Relaxed structures: In0.25Ga0.75As/In0.125Al0.0625Ga0.8125As on In0.125Al0.0625Ga0.8125As(001)

Each layer is strained to the substrate's lattice, and an alloy is one quasirandom cell.

Bulk In0.25Ga0.75As, strained in its (001) plane (16 As, 12 Ga and 4 In atoms), relaxed in r2SCAN+rVV10:
32
Lattice="8.0695 0 0 0 8.0695 0 0 0 11.6257" pbc="T T T"
Ga 4.085 4.051 0.699
Ga 8.013 4.056 0.691
In 8.016 8.047 0.702
Ga 4.098 8.05 0.706
As 2.01 4.036 1.997
As 2.116 -0.001 2.087
As 6.05 4.052 2.207
As 5.964 8.06 2.295
In 2.03 2.042 3.653
Ga 6.034 2.037 3.671
In 2.03 6.029 3.654
Ga 6.035 6.038 3.667
As 7.967 6.051 5.149
As 4.12 2.029 5.193
As 7.98 2.019 5.17
As 4.135 6.04 5.172
Ga 4.08 4.048 6.566
Ga 8.016 4.049 6.565
Ga 4.083 8.055 6.57
Ga 8.019 8.056 6.566
As 2.026 4.12 7.887
As 2.017 7.981 7.911
As 6.051 0.002 8.041
As 6.035 4.034 8.019
In 2.04 2.03 9.424
Ga 6.035 2.033 9.429
Ga 2.038 6.035 9.408
Ga 6.039 6.038 9.422
As 8.062 5.963 10.785
As 7.966 2.108 10.875
As 4.055 6.052 10.87
As 4.144 2.014 10.959

Bulk In0.125Al0.0625Ga0.8125As, strained in its (001) plane (1 Al, 16 As, 13 Ga and 2 In atoms), relaxed in r2SCAN+rVV10:
32
Lattice="8.0695 0 0 0 8.0695 0 0 0 11.4177" pbc="T T T"
Ga 4.05 4.052 0.738
Ga 8.052 4.058 0.732
Ga 4.054 8.048 0.744
In 8.059 8.048 0.736
As 2.015 4.035 2.141
As 2.111 0.001 2.226
As 6.052 4.051 2.166
As 5.966 8.06 2.248
Al 2.031 2.034 3.59
Ga 6.036 2.037 3.599
Ga 2.033 6.036 3.588
Ga 6.038 6.038 3.593
As 0 2.018 4.994
As 4.031 2.03 5.017
As 4.048 6.038 4.995
As 8.056 6.052 4.972
Ga 4.05 4.048 6.399
Ga 8.048 4.05 6.395
Ga 4.052 8.053 6.401
Ga 8.051 8.054 6.399
As 2.026 4.122 7.742
As 6.051 0 7.85
As 6.035 4.035 7.827
As 2.017 7.979 7.766
Ga 2.036 6.035 9.244
In 2.038 2.03 9.255
Ga 6.032 2.033 9.258
Ga 6.037 6.037 9.252
As 0.004 5.962 10.617
As 7.977 2.111 10.705
As 4.037 6.051 10.702
As 4.126 2.013 10.791

A superlattice of the two layers (2 Al, 48 As, 36 Ga and 10 In atoms), relaxed in r2SCAN:
96
Lattice="8.0695 0 0 0 8.0695 0 0 0 34.5652" pbc="T T T"
Ga 4.084 0.008 0.714
In 8.03 0.011 0.696
Ga 8.024 4.029 0.693
Ga 4.071 4.026 0.757
As 1.996 4.029 2.035
As 2.113 0.007 2.106
As 6.062 4.023 2.212
As 5.97 0.012 2.281
Ga 6.04 6.038 3.641
In 2.025 2.038 3.679
Ga 6.04 2.031 3.69
In 2.025 6.033 3.667
As 7.958 6.053 5.146
As 4.123 2.028 5.203
As 7.978 2.016 5.187
As 4.144 6.039 5.161
Ga 4.083 4.052 6.567
Ga 8.014 4.051 6.566
Ga 4.085 8.051 6.567
Ga 8.016 8.051 6.566
As 2.025 4.121 7.886
As 2.015 7.98 7.9
As 6.053 0.001 8.034
As 6.037 4.035 8.021
In 2.033 2.024 9.419
Ga 6.038 2.027 9.422
Ga 2.031 6.041 9.396
Ga 6.041 6.043 9.413
As 8.058 5.973 10.78
As 4.051 6.064 10.844
As 4.144 2.001 10.94
As 7.961 2.103 10.878
Ga 4.082 4.056 12.266
Ga 8.005 4.063 12.304
Ga 4.097 8.045 12.328
In 8.01 8.045 12.343
As 2.028 4.042 13.568
As 2.122 8.065 13.715
As 6.015 4.064 13.79
As 5.952 8.052 13.935
In 2.059 2.07 15.238
Ga 6 2.067 15.26
In 2.061 6.002 15.254
Ga 6.001 6.012 15.299
As 7.978 2.122 16.679
As 7.983 5.952 16.704
As 4.117 2.043 16.824
As 4.115 6.029 16.848
Ga 4.076 0.007 18.211
In 8.051 0.01 18.174
Ga 8.032 4.03 18.193
Ga 4.063 4.029 18.253
As 2 4.028 19.602
As 2.108 0.009 19.664
As 5.979 0.015 19.717
As 6.063 4.022 19.66
Al 2.028 2.03 21.048
Ga 2.027 6.041 21.031
Ga 6.044 6.042 21.04
Ga 6.043 2.029 21.095
As 4.047 6.04 22.437
As 8.058 6.055 22.423
As 0.011 2.015 22.464
As 4.024 2.029 22.48
Ga 8.053 4.053 23.85
Ga 4.049 4.053 23.85
Ga 4.049 8.05 23.852
Ga 8.055 8.051 23.852
As 2.027 4.123 25.196
As 2.016 7.978 25.212
As 6.053 0 25.292
As 6.038 4.036 25.276
In 2.033 2.025 26.701
Ga 6.037 2.028 26.703
Ga 2.033 6.039 26.685
Ga 6.042 6.042 26.693
As 0.006 5.969 28.062
As 4.035 6.061 28.127
As 4.126 1.999 28.224
As 7.978 2.105 28.159
Ga 4.046 4.054 29.548
Ga 8.057 4.063 29.589
Ga 4.053 8.041 29.609
In 8.067 8.044 29.616
As 2.043 4.033 30.971
As 6.027 4.062 30.977
As 5.961 8.048 31.113
As 2.122 8.063 31.109
Al 2.059 2.054 32.439
Ga 6.011 2.061 32.405
Ga 6.014 6.011 32.447
Ga 2.065 6.006 32.45
As 8.051 2.115 33.745
As 8.058 5.96 33.773
As 4.057 2.043 33.882
As 4.058 6.026 33.909
